Relaxed structures from a DFT study of the reaction Ru(chd)(CO)3 → Ru(chd)(CO)2* + CO (neutral ligand's displacement; chd = 1,3-cyclohexadiene) on hydroxylated α-Al2O3(0001), with 15.3 bridging OH per nm²

They can include metastable forms and reference structures, such as a clean host or a free molecule. Learned potentials proposed many of the starting structures, and made any amorphous part.

A slab (Al49C9H29O87Ru), relaxed in r2SCAN+rVV10 with the first 35 atoms held:
175
Lattice="12.5758 0 0 -6.2879 10.891 0 0 0 25" pbc="T T F"
Al 0.001 0 6
Al 8.085 1.556 6
Al 3.594 3.112 6
Al -0.897 4.668 6
Al 7.187 6.224 6
Al 2.696 7.78 6
Al -1.796 9.335 6
O 11.002 0.59 6.137
O 1.299 1.069 6.137
O 3.871 1.453 6.137
O 6.511 2.146 6.137
O 9.383 2.625 6.137
O -0.621 3.009 6.137
O 2.019 3.702 6.137
O 4.892 4.181 6.137
O 7.464 4.565 6.137
O -2.472 5.258 6.137
O 0.401 5.737 6.137
O 2.972 6.121 6.137
O 5.612 6.814 6.137
O -4.091 7.293 6.137
O -1.519 7.677 6.137
O 1.121 8.369 6.137
O 3.994 8.848 6.137
O 6.565 9.233 6.137
O -3.37 9.925 6.137
O -0.498 10.404 6.137
O 2.074 10.789 6.137
Al 5.391 1.038 7.002
Al 0.899 2.594 7.002
Al 8.984 4.149 7.002
Al 4.492 5.705 7.002
Al 0.001 7.261 7.002
Al -4.491 8.817 7.002
Al 3.594 10.373 7.002
Al 2.696 0.519 7.281
Al 10.78 2.075 7.281
Al 6.289 3.631 7.281
Al 1.797 5.187 7.28
Al -2.694 6.743 7.281
Al 5.39 8.298 7.281
Al 0.899 9.854 7.281
O 4.276 0.065 8.28
O 6.789 0.558 8.277
O 9.598 0.933 8.279
O -0.216 1.621 8.281
O 2.297 2.115 8.278
O 5.106 2.488 8.278
O 7.869 3.177 8.28
O 10.382 3.671 8.277
O 0.614 4.044 8.278
O 3.377 4.734 8.279
O 5.89 5.227 8.277
O 8.699 5.601 8.279
O -1.115 6.29 8.279
O 1.399 6.783 8.278
O 4.208 7.157 8.279
O 6.97 7.845 8.28
O -3.092 8.339 8.279
O -0.283 8.712 8.279
O 2.479 9.401 8.281
O 4.992 9.895 8.278
O -4.774 10.268 8.28
Al 8.086 1.554 9.15
Al 3.594 3.111 9.149
Al -0.896 4.667 9.149
Al 7.187 6.223 9.152
Al 2.696 7.778 9.152
Al -1.795 9.334 9.151
Al -6.286 10.889 9.15
Al 5.387 1.038 9.61
Al 0.897 2.595 9.611
Al 8.98 4.15 9.61
Al 4.488 5.706 9.612
Al -0.002 7.262 9.611
Al -4.493 8.818 9.612
Al 3.592 10.373 9.612
O 8.362 0.12 10.464
O 11.186 0.478 10.472
O 1.112 0.964 10.468
O 3.867 1.676 10.462
O 6.697 2.032 10.462
O 9.198 2.52 10.465
O -0.623 3.23 10.464
O 2.203 3.592 10.465
O 4.705 4.075 10.461
O 7.461 4.788 10.462
O -2.289 5.146 10.466
O 0.213 5.632 10.462
O 2.969 6.344 10.465
O 5.796 6.701 10.467
O 8.297 7.189 10.468
O -1.521 7.9 10.464
O 1.306 8.258 10.467
O 3.807 8.744 10.468
O 6.561 9.455 10.46
O -3.183 9.814 10.469
O -0.683 10.3 10.468
Al 2.699 0.521 11.389
Al 10.779 2.074 11.387
Al 6.289 3.626 11.384
Al 1.796 5.183 11.392
Al -2.695 6.741 11.385
Al 5.391 8.296 11.386
Al 0.902 9.852 11.386
Al 12.555 0.02 11.721
Al 8.063 1.576 11.72
Al 3.576 3.136 11.719
Al -0.922 4.689 11.717
Al 7.161 6.238 11.725
Al 2.673 7.796 11.725
Al -1.815 9.355 11.721
O -4.762 10.425 12.549
O 6.941 0.443 12.611
H 4.822 0.611 12.643
O 9.605 1.102 12.572
O -0.411 1.546 12.635
O 2.438 2.009 12.593
H 0.334 2.172 12.62
O 5.117 2.646 12.552
O 7.66 3.095 12.623
O -2.045 3.555 12.609
O 0.613 4.218 12.572
O 3.171 4.65 12.631
O 6.033 5.107 12.604
O 8.706 5.767 12.565
O -1.322 6.21 12.625
O 1.543 6.667 12.605
H -0.565 6.821 12.644
O 4.216 7.324 12.568
O 6.763 7.763 12.629
O -2.938 8.226 12.62
H 7.522 8.371 12.639
O -0.275 8.878 12.567
O 2.272 9.319 12.631
O 5.147 9.781 12.616
O -2.214 10.879 12.633
H 8.408 3.716 12.65
H 3.923 5.267 12.654
H 3.026 9.933 12.654
H 7.343 0.157 13.434
H -1.641 3.279 13.435
H -2.524 7.917 13.429
H 5.546 9.481 13.436
H 9.755 1.386 13.473
H 2.782 1.807 13.466
H 5.324 2.886 13.455
H 0.747 4.538 13.465
H 6.384 4.824 13.452
H 8.872 6.012 13.475
H 1.892 6.393 13.456
H 4.38 7.574 13.477
H -0.095 9.125 13.473
H -4.576 10.584 13.472
H 0.878 1.209 14.747
H 3.274 0.236 14.77
O 5.471 3.421 15.53
O 1.361 4.966 15.455
C 2.722 0.453 15.684
C 1.402 0.978 15.672
C 1.895 4.025 15.842
C 4.445 3.052 15.895
Ru 2.751 2.476 16.554
H 4.379 0.122 17.003
C 3.32 0.363 16.983
C 0.878 1.327 16.957
H -0.058 1.877 16.957
C 1.084 0.395 18.131
H -3.797 9.625 18.087
H -5.939 10.474 18.071
C -3.776 10.719 18.145
C 2.936 3.048 18.362
H 3.017 0.075 19.081
H 0.872 0.93 19.059
O 3.016 3.326 19.471

A slab (Al49C9H29O87Ru), relaxed in r2SCAN+rVV10 with the first 35 atoms held:
175
Lattice="12.5758 0 0 -6.2879 10.891 0 0 0 25" pbc="T T F"
Al 0.001 0 6
Al 8.085 1.556 6
Al 3.594 3.112 6
Al -0.897 4.668 6
Al 7.187 6.224 6
Al 2.696 7.78 6
Al -1.796 9.335 6
O 11.002 0.59 6.137
O 1.299 1.069 6.137
O 3.871 1.453 6.137
O 6.511 2.146 6.137
O 9.383 2.625 6.137
O -0.621 3.009 6.137
O 2.019 3.702 6.137
O 4.892 4.181 6.137
O 7.464 4.565 6.137
O -2.472 5.258 6.137
O 0.401 5.737 6.137
O 2.972 6.121 6.137
O 5.612 6.814 6.137
O -4.091 7.293 6.137
O -1.519 7.677 6.137
O 1.121 8.369 6.137
O 3.994 8.848 6.137
O 6.565 9.233 6.137
O -3.37 9.925 6.137
O -0.498 10.404 6.137
O 2.074 10.789 6.137
Al 5.391 1.038 7.002
Al 0.899 2.594 7.002
Al 8.984 4.149 7.002
Al 4.492 5.705 7.002
Al 0.001 7.261 7.002
Al -4.491 8.817 7.002
Al 3.594 10.373 7.002
Al 2.695 0.519 7.281
Al 10.78 2.075 7.281
Al 6.289 3.631 7.28
Al 1.797 5.187 7.28
Al -2.695 6.743 7.28
Al 5.39 8.298 7.281
Al 0.899 9.854 7.281
O 4.275 0.066 8.281
O 6.789 0.559 8.278
O 9.598 0.933 8.279
O -0.216 1.621 8.282
O 2.297 2.115 8.28
O 5.107 2.488 8.278
O 7.869 3.177 8.28
O 10.383 3.67 8.278
O 0.615 4.044 8.279
O 3.376 4.732 8.281
O 5.89 5.226 8.278
O 8.699 5.6 8.278
O -1.115 6.29 8.278
O 1.399 6.783 8.276
O 4.208 7.156 8.278
O 6.97 7.845 8.281
O -3.093 8.339 8.278
O -0.284 8.713 8.279
O 2.479 9.401 8.28
O 4.992 9.895 8.278
O -4.775 10.269 8.28
Al 3.596 3.11 9.149
Al -0.897 4.669 9.146
Al 8.086 1.554 9.151
Al 7.187 6.222 9.151
Al 2.696 7.778 9.15
Al -1.796 9.333 9.152
Al -6.287 10.889 9.153
Al 5.389 1.037 9.611
Al 0.896 2.593 9.611
Al 8.98 4.149 9.61
Al 4.49 5.707 9.611
Al -0.003 7.264 9.61
Al -4.495 8.817 9.612
Al 3.591 10.373 9.613
O 8.36 0.121 10.464
O 11.186 0.479 10.47
O 1.111 0.965 10.469
O 3.868 1.677 10.463
O 6.695 2.034 10.468
O 9.197 2.519 10.466
O -0.619 3.232 10.468
O 2.199 3.588 10.476
O 4.705 4.075 10.465
O 7.463 4.788 10.464
O -2.289 5.145 10.462
O 0.215 5.632 10.457
O 2.969 6.343 10.459
O 5.797 6.701 10.467
O 8.299 7.188 10.466
O -1.523 7.9 10.462
O 1.305 8.258 10.466
O 3.807 8.743 10.464
O 6.562 9.456 10.465
O -3.187 9.813 10.468
O -0.685 10.299 10.468
Al 2.696 0.516 11.383
Al 10.78 2.073 11.386
Al 6.291 3.63 11.385
Al 1.797 5.188 11.382
Al -2.694 6.74 11.388
Al 5.39 8.296 11.392
Al 0.899 9.851 11.389
Al 12.553 0.019 11.727
Al 8.063 1.575 11.723
Al 3.575 3.131 11.719
Al -0.92 4.688 11.71
Al 7.164 6.245 11.723
Al 2.675 7.8 11.721
Al -1.82 9.353 11.725
O 6.937 0.443 12.611
H 4.827 0.596 12.646
O 9.606 1.101 12.567
O -0.421 1.545 12.635
O 2.452 2 12.617
O 5.114 2.654 12.567
O 7.661 3.097 12.629
O -2.051 3.559 12.6
H 8.413 3.713 12.649
O 0.615 4.24 12.594
O 3.178 4.656 12.624
O 6.039 5.11 12.609
H 3.928 5.276 12.641
O 8.704 5.767 12.57
O -1.32 6.206 12.615
O 1.545 6.669 12.601
H -0.577 6.832 12.64
O 4.216 7.322 12.558
O 6.764 7.765 12.627
O -2.939 8.22 12.615
O -0.277 8.877 12.566
O 2.27 9.319 12.628
O 5.137 9.78 12.609
O -4.766 10.436 12.566
O -2.22 10.878 12.627
H 0.34 2.151 12.654
H 7.517 8.38 12.651
H 3.027 9.929 12.654
H 7.327 0.152 13.438
H 2.865 1.676 13.422
H -1.672 3.275 13.435
H 0.714 4.672 13.446
H 6.437 4.829 13.436
H 1.915 6.394 13.445
H -2.546 7.943 13.448
H 5.504 9.49 13.448
H 9.774 1.343 13.477
H 5.299 2.899 13.472
H 8.872 6.041 13.472
H 4.36 7.547 13.477
H -0.115 9.105 13.48
H -4.595 10.673 13.477
H 2.608 3.705 14.628
H 0.123 3.309 14.873
O -1.087 7.117 15.543
O 3.413 7.395 15.511
C 2.149 3.623 15.61
C 0.752 3.436 15.746
C 2.577 6.677 15.836
C -0.207 6.456 15.865
Ru 1.294 5.44 16.511
C 2.836 3.875 16.844
H 3.876 4.177 16.762
C 0.241 3.55 17.076
H -0.84 3.584 17.177
H 2.985 2.068 17.975
C 2.498 3.046 18.065
H 0.708 1.815 18.23
C 0.978 2.877 18.215
C 1.275 6.068 18.308
H 2.923 3.518 18.952
H 0.636 3.293 19.164
O 1.273 6.37 19.413

A slab (Al49C9H29O87Ru), relaxed in r2SCAN+rVV10 with the first 35 atoms held:
175
Lattice="12.5758 0 0 -6.2879 10.891 0 0 0 25" pbc="T T F"
Al 0.001 0 6
Al 8.085 1.556 6
Al 3.594 3.112 6
Al -0.897 4.668 6
Al 7.187 6.224 6
Al 2.696 7.78 6
Al -1.796 9.335 6
O 11.002 0.59 6.137
O 1.299 1.069 6.137
O 3.871 1.453 6.137
O 6.511 2.146 6.137
O 9.383 2.625 6.137
O -0.621 3.009 6.137
O 2.019 3.702 6.137
O 4.892 4.181 6.137
O 7.464 4.565 6.137
O -2.472 5.258 6.137
O 0.401 5.737 6.137
O 2.972 6.121 6.137
O 5.612 6.814 6.137
O -4.091 7.293 6.137
O -1.519 7.677 6.137
O 1.121 8.369 6.137
O 3.994 8.848 6.137
O 6.565 9.233 6.137
O -3.37 9.925 6.137
O -0.498 10.404 6.137
O 2.074 10.788 6.137
Al 5.39 1.038 7.002
Al 0.899 2.594 7.002
Al 8.984 4.149 7.002
Al 4.492 5.705 7.002
Al 0.001 7.261 7.002
Al -4.49 8.817 7.002
Al 3.594 10.373 7.002
Al 2.695 0.519 7.281
Al 10.78 2.075 7.281
Al 6.289 3.631 7.281
Al 1.798 5.187 7.281
Al -2.694 6.743 7.281
Al 5.39 8.299 7.281
Al 0.899 9.854 7.281
O 4.275 0.066 8.281
O 6.789 0.559 8.279
O 9.597 0.933 8.28
O -0.217 1.621 8.281
O 2.297 2.115 8.277
O 5.106 2.488 8.279
O 7.868 3.177 8.282
O 10.381 3.671 8.278
O 0.614 4.045 8.278
O 3.378 4.733 8.279
O 5.891 5.226 8.277
O 8.699 5.6 8.279
O -1.115 6.289 8.281
O 1.398 6.784 8.279
O 4.208 7.156 8.278
O 6.971 7.845 8.279
O -3.091 8.339 8.278
O -0.283 8.712 8.28
O 2.477 9.4 8.282
O 4.991 9.894 8.279
O -4.775 10.268 8.279
Al -0.897 4.666 9.15
Al 7.187 6.222 9.149
Al -1.795 9.335 9.149
Al 0.001 -0.001 9.152
Al 8.085 1.554 9.152
Al 3.594 3.111 9.151
Al 2.697 7.777 9.151
Al 5.387 1.039 9.613
Al 0.896 2.593 9.612
Al 8.979 4.15 9.612
Al 4.491 5.705 9.611
Al -0.002 7.262 9.61
Al -4.494 8.819 9.611
Al 3.59 10.373 9.612
O 8.361 0.12 10.468
O 11.184 0.478 10.468
O 1.111 0.963 10.465
O 3.867 1.676 10.465
O 6.695 2.033 10.47
O 9.197 2.521 10.468
O -0.624 3.233 10.461
O 2.205 3.591 10.462
O 4.706 4.075 10.466
O 7.462 4.788 10.465
O -2.29 5.146 10.47
O 0.213 5.632 10.464
O 2.969 6.343 10.458
O 5.8 6.702 10.458
O 8.3 7.188 10.464
O -1.519 7.9 10.466
O 1.302 8.256 10.477
O 3.804 8.742 10.466
O 6.563 9.456 10.462
O -3.187 9.814 10.467
O -0.683 10.301 10.467
Al 2.693 0.518 11.393
Al 10.781 2.074 11.387
Al 6.289 3.629 11.393
Al 1.799 5.184 11.382
Al -2.698 6.742 11.385
Al 5.392 8.297 11.382
Al 0.9 9.853 11.39
Al 12.551 0.019 11.725
Al 8.064 1.578 11.724
Al 3.571 3.129 11.721
Al -0.918 4.687 11.72
Al 7.164 6.243 11.719
Al 2.679 7.793 11.724
Al -1.822 9.358 11.717
O 4.225 7.318 12.547
O 6.944 0.441 12.617
O 9.604 1.103 12.572
O -0.423 1.543 12.627
O 2.433 2.004 12.595
H 0.335 2.152 12.648
O 5.111 2.652 12.569
O 7.659 3.097 12.631
O -2.038 3.558 12.617
O 0.624 4.214 12.558
O 3.172 4.65 12.627
O 6.03 5.116 12.599
H 3.928 5.262 12.639
O 8.705 5.769 12.571
O -1.312 6.218 12.623
O 1.556 6.662 12.61
H -0.564 6.841 12.598
O 6.762 7.764 12.624
O -2.945 8.224 12.607
O -0.285 8.888 12.586
O 2.277 9.316 12.636
O 5.135 9.778 12.605
O -4.771 10.434 12.569
O -2.223 10.875 12.629
H 4.807 0.611 12.654
H 8.406 3.718 12.66
H 7.513 8.381 12.651
H 3.038 9.924 12.654
H 7.354 0.163 13.44
H -1.625 3.261 13.433
H 1.936 6.353 13.439
H -2.551 7.947 13.438
H 5.511 9.485 13.438
H 9.771 1.374 13.474
H 2.76 1.763 13.464
H 5.28 2.901 13.477
H 0.815 4.43 13.469
H 6.377 4.867 13.458
H 8.852 6.042 13.476
H 4.461 7.457 13.462
H -0.184 9.231 13.475
H -4.602 10.684 13.477
H 1.596 8.322 14.621
H -0.273 6.588 14.687
O 4.832 6.317 15.437
O 1.617 3.233 15.535
C 0.147 7 15.599
C 1.185 7.967 15.563
C 3.746 6.23 15.801
C 1.749 4.325 15.862
Ru 1.966 6.122 16.482
C 1.731 8.312 16.841
H 2.629 8.922 16.83
H -0.859 5.666 16.945
C -0.189 6.52 16.905
H 0.38 9.557 17.933
H -1.3 7.981 17.999
C 0.803 8.548 18.014
C -0.317 7.497 18.054
C 2.381 5.738 18.302
H 1.379 8.533 18.941
H -0.3 6.951 18.998
O 2.581 5.563 19.416

A slab (Al49C8H29O86Ru), relaxed in r2SCAN+rVV10 with the first 35 atoms held:
173
Lattice="12.5758 0 0 -6.2879 10.891 0 0 0 25" pbc="T T F"
Al 0.001 0 6
Al 8.085 1.556 6
Al 3.594 3.112 6
Al -0.897 4.668 6
Al 7.187 6.224 6
Al 2.696 7.78 6
Al -1.796 9.335 6
O 11.002 0.59 6.137
O 1.299 1.069 6.137
O 3.871 1.453 6.137
O 6.511 2.146 6.137
O 9.383 2.625 6.137
O -0.621 3.009 6.137
O 2.019 3.702 6.137
O 4.892 4.181 6.137
O 7.464 4.565 6.137
O -2.472 5.258 6.137
O 0.401 5.737 6.137
O 2.972 6.121 6.137
O 5.612 6.814 6.137
O -4.091 7.293 6.137
O -1.519 7.677 6.137
O 1.121 8.369 6.137
O 3.994 8.848 6.137
O 6.565 9.233 6.137
O -3.37 9.925 6.137
O -0.498 10.404 6.137
O 2.074 10.789 6.137
Al 5.391 1.038 7.002
Al 0.899 2.594 7.002
Al 8.984 4.149 7.002
Al 4.492 5.705 7.002
Al 0.001 7.261 7.002
Al -4.491 8.817 7.002
Al 3.594 10.373 7.002
Al 2.695 0.519 7.282
Al 10.78 2.074 7.28
Al 6.289 3.631 7.281
Al 1.798 5.187 7.28
Al -2.695 6.743 7.279
Al 5.39 8.298 7.282
Al 0.899 9.855 7.28
O 4.275 0.067 8.281
O 6.789 0.558 8.276
O 9.599 0.932 8.278
O -0.215 1.621 8.28
O 2.297 2.118 8.283
O 5.106 2.491 8.282
O 7.87 3.176 8.278
O 10.383 3.671 8.275
O 0.618 4.044 8.281
O 3.377 4.731 8.284
O 5.888 5.224 8.28
O 8.699 5.601 8.276
O -1.116 6.29 8.275
O 1.401 6.782 8.277
O 4.206 7.154 8.281
O 6.97 7.845 8.28
O -3.093 8.339 8.277
O -0.284 8.712 8.278
O 2.479 9.4 8.278
O 4.992 9.893 8.278
O -4.775 10.269 8.28
Al 8.087 1.553 9.149
Al -0.898 4.668 9.144
Al 3.596 3.11 9.155
Al 7.188 6.222 9.151
Al 2.695 7.78 9.151
Al -1.797 9.335 9.152
Al -6.287 10.89 9.152
Al 5.39 1.037 9.612
Al 0.898 2.595 9.613
Al 8.979 4.148 9.61
Al 4.491 5.706 9.613
Al -0.005 7.267 9.607
Al -4.495 8.816 9.612
Al 3.592 10.371 9.612
O 0.206 5.635 10.449
O 8.361 0.118 10.462
O 11.187 0.477 10.467
O 1.115 0.968 10.471
O 3.866 1.676 10.462
O 6.699 2.033 10.459
O 9.2 2.518 10.461
O -0.624 3.231 10.458
O 2.21 3.595 10.487
O 4.696 4.081 10.486
O 7.462 4.788 10.457
O -2.291 5.146 10.463
O 2.971 6.33 10.475
O 5.797 6.702 10.464
O 8.299 7.187 10.465
O -1.522 7.899 10.463
O 1.307 8.255 10.461
O 3.806 8.738 10.463
O 6.563 9.457 10.464
O -3.186 9.812 10.468
O -0.684 10.298 10.466
Al 2.697 0.513 11.387
Al 10.779 2.071 11.386
Al 6.298 3.629 11.388
Al 1.776 5.193 11.372
Al -2.696 6.74 11.389
Al 5.391 8.294 11.391
Al 0.903 9.85 11.387
Al 12.554 0.015 11.725
Al 8.066 1.572 11.719
Al 3.583 3.12 11.732
Al -0.927 4.685 11.708
Al 7.163 6.242 11.723
Al 2.674 7.795 11.726
Al -1.816 9.352 11.724
O 5.13 2.638 12.546
O 0.627 4.214 12.536
O 6.94 0.441 12.607
H 4.829 0.592 12.639
O 9.607 1.1 12.566
O -0.415 1.546 12.624
O 2.46 1.998 12.627
H 0.336 2.163 12.606
O 7.665 3.092 12.617
O -2.042 3.556 12.606
O 6.041 5.107 12.598
O 8.707 5.765 12.563
O -1.315 6.204 12.625
O 1.537 6.66 12.586
H -0.565 6.824 12.635
O 4.216 7.318 12.562
O 6.762 7.764 12.624
O -2.942 8.221 12.609
O -0.275 8.876 12.566
O 2.269 9.315 12.624
O 5.135 9.779 12.605
O -4.766 10.435 12.566
O -2.217 10.874 12.628
H 8.414 3.71 12.656
O 3.183 4.64 12.72
H 3.934 5.267 12.676
H 7.514 8.379 12.651
H 3.025 9.925 12.659
H 7.328 0.161 13.44
H 2.879 1.7 13.44
H -1.659 3.279 13.442
H 0.776 4.553 13.419
H 6.415 4.828 13.438
H -2.561 7.938 13.443
H 9.763 1.354 13.476
H 5.367 2.777 13.462
H 8.863 5.997 13.478
H 1.837 6.428 13.473
H 4.37 7.57 13.473
H -0.098 9.121 13.473
H 5.489 9.501 13.453
H -4.597 10.673 13.477
H 0.865 2.694 14.641
H 0.043 5.04 14.94
Ru 3.047 4.601 15.145
C 4.857 4.221 15.273
C 3.305 6.428 15.427
C 1.228 3.315 15.453
O 5.976 4.002 15.482
C 0.802 4.663 15.625
O 3.463 7.519 15.782
H 2.716 1.886 16.185
C 2.296 2.882 16.266
H 0.705 6.346 16.943
C 0.693 5.258 17.017
C 2.808 3.923 17.139
H -0.284 4.988 17.437
H 3.719 3.682 17.68
C 1.824 4.76 17.927
H 2.354 5.602 18.378
H 1.424 4.165 18.756

A slab (Al49C8H29O86Ru), relaxed in r2SCAN+rVV10 with the first 35 atoms held:
173
Lattice="12.5758 0 0 -6.2879 10.891 0 0 0 25" pbc="T T F"
Al 0.001 0 6
Al 8.085 1.556 6
Al 3.594 3.112 6
Al -0.897 4.668 6
Al 7.187 6.224 6
Al 2.696 7.78 6
Al -1.796 9.335 6
O 11.002 0.59 6.137
O 1.299 1.069 6.137
O 3.871 1.453 6.137
O 6.511 2.146 6.137
O 9.383 2.625 6.137
O -0.621 3.009 6.137
O 2.019 3.702 6.137
O 4.892 4.181 6.137
O 7.464 4.565 6.137
O -2.472 5.258 6.137
O 0.401 5.737 6.137
O 2.972 6.121 6.137
O 5.612 6.814 6.137
O -4.091 7.293 6.137
O -1.519 7.677 6.137
O 1.121 8.369 6.137
O 3.994 8.848 6.137
O 6.565 9.233 6.137
O -3.37 9.925 6.137
O -0.498 10.404 6.137
O 2.074 10.789 6.137
Al 5.391 1.038 7.002
Al 0.899 2.594 7.002
Al 8.984 4.149 7.002
Al 4.492 5.705 7.002
Al 0.001 7.261 7.002
Al -4.491 8.817 7.002
Al 3.594 10.373 7.002
Al 2.695 0.519 7.282
Al 10.78 2.075 7.281
Al 6.29 3.631 7.28
Al 1.797 5.187 7.28
Al -2.694 6.743 7.28
Al 5.39 8.299 7.281
Al 0.899 9.854 7.28
O 4.276 0.066 8.281
O 6.788 0.558 8.277
O 9.598 0.932 8.278
O -0.215 1.621 8.279
O 2.297 2.118 8.282
O 5.107 2.49 8.281
O 7.869 3.176 8.279
O 10.381 3.671 8.276
O 0.618 4.044 8.282
O 3.378 4.732 8.28
O 5.889 5.225 8.279
O 8.699 5.6 8.277
O -1.115 6.289 8.278
O 1.401 6.781 8.279
O 4.206 7.154 8.28
O 6.971 7.845 8.278
O -3.092 8.339 8.277
O -0.283 8.712 8.279
O 2.478 9.401 8.278
O 4.992 9.894 8.277
O -4.774 10.269 8.279
Al 3.597 3.112 9.148
Al -0.9 4.666 9.149
Al 7.188 6.223 9.149
Al 0.001 -0.001 9.151
Al 8.087 1.553 9.151
Al 2.695 7.78 9.151
Al -1.796 9.333 9.152
Al 5.39 1.035 9.611
Al 0.897 2.597 9.615
Al 8.981 4.148 9.611
Al 4.491 5.708 9.61
Al -0.005 7.264 9.61
Al -4.494 8.817 9.612
Al 3.591 10.372 9.612
O 8.361 0.119 10.463
O 11.185 0.476 10.467
O 1.112 0.965 10.465
O 3.866 1.675 10.46
O 6.698 2.032 10.461
O 9.197 2.519 10.467
O -0.627 3.23 10.457
O 2.216 3.602 10.482
O 4.697 4.081 10.478
O 7.461 4.787 10.46
O -2.29 5.144 10.464
O 0.208 5.632 10.457
O 2.974 6.327 10.477
O 5.799 6.704 10.458
O 8.3 7.186 10.465
O -1.522 7.901 10.462
O 1.308 8.253 10.464
O 3.806 8.738 10.459
O 6.563 9.456 10.462
O -3.186 9.812 10.467
O -0.684 10.299 10.469
Al 2.693 0.512 11.384
Al 10.781 2.071 11.39
Al 6.297 3.627 11.38
Al 1.776 5.192 11.379
Al -2.693 6.739 11.388
Al 5.392 8.295 11.385
Al 0.903 9.849 11.389
Al 12.551 0.017 11.724
Al 8.064 1.575 11.724
Al 3.583 3.115 11.718
Al -0.924 4.685 11.721
Al 7.166 6.245 11.72
Al 2.679 7.794 11.724
Al -1.817 9.353 11.726
O 5.128 2.633 12.537
O 0.633 4.201 12.528
O 6.941 0.44 12.611
H 4.823 0.601 12.637
O 9.604 1.099 12.569
O -0.422 1.54 12.626
O 2.429 2.007 12.589
H 0.331 2.155 12.634
O 7.655 3.097 12.628
O -2.044 3.554 12.608
O 6.018 5.116 12.581
O 8.703 5.762 12.565
O -1.323 6.205 12.619
O 1.555 6.652 12.588
O 4.222 7.325 12.559
O 6.764 7.762 12.623
O -2.943 8.222 12.611
H 7.518 8.374 12.65
O -0.275 8.876 12.566
O 2.272 9.313 12.627
O 5.136 9.777 12.604
O -4.767 10.433 12.561
O -2.222 10.88 12.629
H 8.403 3.718 12.657
O 3.221 4.621 12.746
H 3.972 5.245 12.675
H -0.569 6.818 12.654
H 3.029 9.923 12.658
H 7.335 0.152 13.438
H 5.33 2.888 13.435
H -2.556 7.933 13.441
H 9.776 1.348 13.476
H 2.747 1.739 13.453
H -1.667 3.291 13.451
H 0.833 4.359 13.453
H 6.323 4.895 13.463
H 8.879 5.992 13.477
H 1.878 6.404 13.462
H 4.384 7.602 13.461
H -0.1 9.108 13.477
H 5.494 9.497 13.45
H -4.59 10.641 13.478
H 4.123 1.83 14.823
H 5.873 3.601 14.994
Ru 3.047 4.603 15.148
C 1.251 5.1 15.361
C 3.737 6.32 15.377
C 4.042 2.627 15.557
C 5.029 3.652 15.681
O 0.198 5.404 15.728
O 4.201 7.331 15.698
H 2.061 2.083 16.305
C 2.895 2.773 16.356
H 5.937 5.106 16.963
C 5.417 4.152 17.061
C 2.921 3.973 17.173
H 6.135 3.452 17.504
H 2 4.205 17.701
C 4.178 4.294 17.954
H 4.1 5.31 18.346
H 4.244 3.63 18.824
